Relaxed crystal structures

Zn2Ni3O8 (R-3m), relaxed in r2SCAN+U:
{"group": "R-3m", "cell": {"a": 5.677, "c": 13.796}, "sites": [["Zn", "6c", 0, 0, 0.3865], ["Ni", "9d", 0.5, 0, 0.5], ["O", "6c", 0, 0, 0.2375], ["O", "18h", 0.8172, 0.1828, 0.4281]]}
